Relaxed structures from a DFT study of these cases:
- an N dangling bond (backed by two Si) with added H near the interface of Si3N4 on Si(001)
- an N dangling bond (backed by two Si) near the interface of Si3N4 on Si(001)

They can include metastable forms and reference structures, such as a clean host or a free molecule. Learned potentials proposed many of the starting structures, and made any amorphous part.

A periodic cell (H17N72Si163, charge -1), relaxed in HSE06:
252
Lattice="11.5491 0 0 0 11.5491 0 0.5542 0.4135 28.1478" pbc="T T T"
N 6.862 3.521 0.047
Si 6.547 8.937 0.012
N 11.41 4.995 0.116
N 6.543 10.624 0.122
H 0.055 5.983 0.213
N 4.032 3.93 0.478
N 4.151 0.221 0.577
Si 9.708 0.44 0.791
Si 9.707 8.466 0.944
Si 9.917 4.539 0.973
Si 2.475 3.451 1.142
Si 5.634 3.793 1.216
Si 2.544 11.514 1.233
Si 2.817 7.715 1.346
Si 5.638 11.401 1.406
Si 5.21 7.829 1.549
Si 9.959 2.354 2.21
Si 2.12 5.651 2.344
Si 9.767 6.382 2.362
Si 5.88 5.803 2.508
Si 9.63 10.193 2.477
Si 5.985 1.906 2.575
Si 2.167 9.634 2.583
Si 2.262 1.798 2.706
Si 5.713 9.671 2.93
Si 8.031 2.153 3.721
Si 0.178 6.05 3.695
Si 0.193 2.142 3.786
Si 7.873 6.046 3.766
Si 0.097 9.877 3.765
Si 3.961 5.768 3.886
Si 7.825 9.842 3.95
Si 4.141 1.926 4.056
Si 3.84 9.734 4.225
Si 0.177 4.105 5.106
Si 7.927 4.074 5.112
Si 0.166 7.92 5.138
Si 0.161 0.218 5.192
Si 7.892 0.264 5.224
Si 7.851 7.881 5.238
Si 4.044 3.925 5.301
Si 3.948 7.696 5.316
Si 4.002 0.121 5.498
Si 9.825 4.057 6.515
Si 9.807 0.177 6.601
Si 2.059 4.03 6.561
Si 6.019 4.03 6.558
Si 2.02 7.845 6.612
Si 5.929 7.837 6.597
Si 9.809 7.857 6.551
Si 2.008 0.202 6.689
Si 6.013 0.184 6.685
Si 9.811 2.15 7.916
Si 9.812 5.948 7.935
Si 5.977 2.147 7.979
Si 2.036 2.154 7.986
Si 2.053 5.931 7.958
Si 5.967 5.931 7.957
Si 2.066 9.766 7.975
Si 5.972 9.754 7.973
Si 9.805 9.766 7.951
Si 4.008 2.157 9.293
Si 7.91 2.153 9.316
Si 7.887 5.95 9.311
Si 11.711 5.934 9.338
Si 4.008 5.958 9.284
Si 7.884 9.739 9.34
Si 4.019 9.775 9.305
Si 11.685 2.153 9.35
Si 11.716 9.746 9.353
Si 4.019 0.188 10.593
Si 7.893 0.186 10.6
Si 11.717 0.178 10.626
Si 4 4.074 10.68
Si 7.882 4.069 10.714
Si 11.717 4.064 10.744
Si 4.016 7.847 10.699
Si 7.873 7.819 10.741
Si 11.728 7.819 10.749
Si 5.953 0.227 11.92
Si 2.107 0.208 11.956
Si 5.917 4.09 12.043
Si 9.798 11.676 11.966
Si 2.114 4.084 12.098
Si 9.798 4.079 12.092
Si 2.122 7.834 12.124
Si 5.92 7.83 12.102
Si 9.797 7.787 12.111
Si 5.887 2.131 13.312
Si 9.809 2.065 13.264
Si 2.078 9.861 13.331
Si 5.983 9.876 13.275
Si 2.152 2.106 13.353
Si 9.796 9.765 13.355
Si 2.145 5.934 13.605
Si 5.886 5.915 13.564
Si 9.805 5.922 13.598
Si 7.859 2.032 14.529
Si 11.731 2.031 14.589
Si 4.055 10.028 14.57
Si 7.865 9.746 14.682
Si 11.71 9.784 14.711
Si 4.033 2.199 14.792
Si 7.816 5.853 14.928
Si 11.766 5.931 14.99
Si 4.032 5.925 15.12
Si 7.859 11.734 15.922
Si 4.128 8.225 15.969
Si 11.646 11.734 16.013
Si 4.025 0.286 16.127
Si 7.88 3.746 16.085
Si 11.73 3.793 16.097
Si 7.784 7.878 16.153
Si 11.842 7.989 16.245
Si 4.011 3.806 16.581
H 9.625 9.816 17.101
Si 9.694 0.684 17.282
Si 9.813 3.156 17.289
Si 9.752 8.33 17.318
Si 2.365 8.687 17.388
Si 6.043 11.716 17.394
Si 1.997 11.79 17.391
Si 5.912 8.539 17.465
Si 6.193 3.222 17.662
Si 1.821 3.303 17.733
N 6.097 10.143 18.165
N 2.111 10.252 18.237
N 1.641 1.639 18.467
N 6.295 1.56 18.464
N 2.785 7.411 18.502
N 5.648 7.39 18.732
N 9.83 3.997 18.869
N 6.674 4.341 18.95
N 1.355 4.511 18.936
H 6.415 6.745 18.884
H 11.606 7.19 18.855
H 6.819 10.104 18.893
N 4.037 5.092 19.425
Si 4.179 6.828 19.403
N 11.145 9.889 19.418
Si 9.946 11.153 19.399
Si 1.376 7.328 19.507
Si 9.829 8.726 19.633
Si 8.257 4.087 19.686
Si 11.353 4.243 19.768
Si 1.254 10.146 19.783
Si 0.805 1.363 20.043
N 8.769 10.094 20.127
N 10.694 0.878 20.192
Si 6.441 1.707 20.231
Si 5.392 4.311 20.195
Si 2.49 4.89 20.257
H 10.078 1.649 20.418
N 1.688 8.727 20.487
N 7.846 2.64 20.617
N 5.126 2.715 20.709
N 0.532 2.917 20.657
N 1.754 6.326 20.785
N 1.614 11.533 20.792
H 4.003 10.234 20.885
N 9.265 7.765 20.96
N 8.449 5.066 21.09
H 6.139 8.668 21.054
N 4.151 7.168 21.17
N 10.98 5.05 21.276
N 6.01 0.577 21.512
Si 2.566 7.72 21.516
H 6.556 5.787 21.619
Si 8.371 9.219 21.612
N 5.796 5.121 21.662
Si 9.668 6.199 21.734
N 6.639 9.244 21.725
N 3.111 4.375 21.805
N 4.005 10.412 21.887
Si 11.266 3.477 22.043
Si 8.335 3.612 21.995
Si 4.895 1.799 22.16
Si 4.293 5.713 22.209
Si 2.661 11.474 22.23
Si 5.713 10.583 22.289
N 3.181 1.579 22.355
N 9.801 2.766 22.378
Si 2.516 3.111 22.832
H 11.048 11.425 22.819
N 11.242 7.792 22.951
N 2.41 8.054 23.096
N 0.835 3.035 23.216
N 8.969 9.535 23.238
N 9.174 6.414 23.412
N 8.001 3.788 23.702
N 5.442 2.025 23.824
Si 1.016 7.419 23.828
Si 9.874 8.051 23.802
N 2.093 10.841 23.794
N 10.886 11.522 23.817
N 8.224 0.93 23.866
Si 9.113 2.396 23.893
N 4.229 5.939 23.918
N 6.045 10.816 24.007
N 1.394 5.786 24.071
Si 9.227 11.056 24.172
H 4.398 7.92 24.268
Si 2.62 9.221 24.288
Si 6.59 0.871 24.447
N 3.088 3.522 24.375
H 0.612 5.262 24.434
Si 8.367 5.315 24.472
Si 2.826 5.202 24.741
N 4.262 8.826 24.704
Si 11.991 2.739 24.836
Si 0.798 11.53 24.765
N 7.023 6.27 24.929
Si 5.478 5.63 25.036
N 10.284 2.51 25.064
Si 4.464 2.785 25.072
N 1.347 8.428 25.257
Si 5.531 9.763 25.28
N 1.292 1.477 25.535
N 10.087 8.4 25.549
N 5.224 4.127 25.807
N 11.946 4.076 25.901
N 8.795 10.828 25.857
N 9.102 4.874 26.012
N 11.898 10.709 26.145
N 6.573 0.999 26.193
Si 10.305 3.721 26.24
Si 11.642 9.03 26.222
N 3.923 1.716 26.318
N 6.969 8.824 26.291
Si 8.811 9.213 26.338
N 2.809 5.323 26.492
Si 6.754 7.056 26.462
N 4.758 10.565 26.541
N 5.174 6.508 26.592
Si 2.304 1.704 26.937
Si 5.038 0.622 27.001
H 3.997 10.05 26.959
Si 7.996 11.922 27.029
Si 4.428 5.048 27.078
Si 1.415 4.559 27.154
H 10.248 3.244 27.625
Si 8.576 5.072 27.673
N 7.775 6.569 27.714
Si 11.995 11.056 27.815
N 9.021 1.308 27.913
N 2.059 3.169 27.942
N 11.593 9.241 28.01
N 2.029 11.875 28.002
H 7.751 2.967 28.134
H 8.379 7.302 28.074
H 2.983 8.317 28.068
N 8.829 8.988 28.054
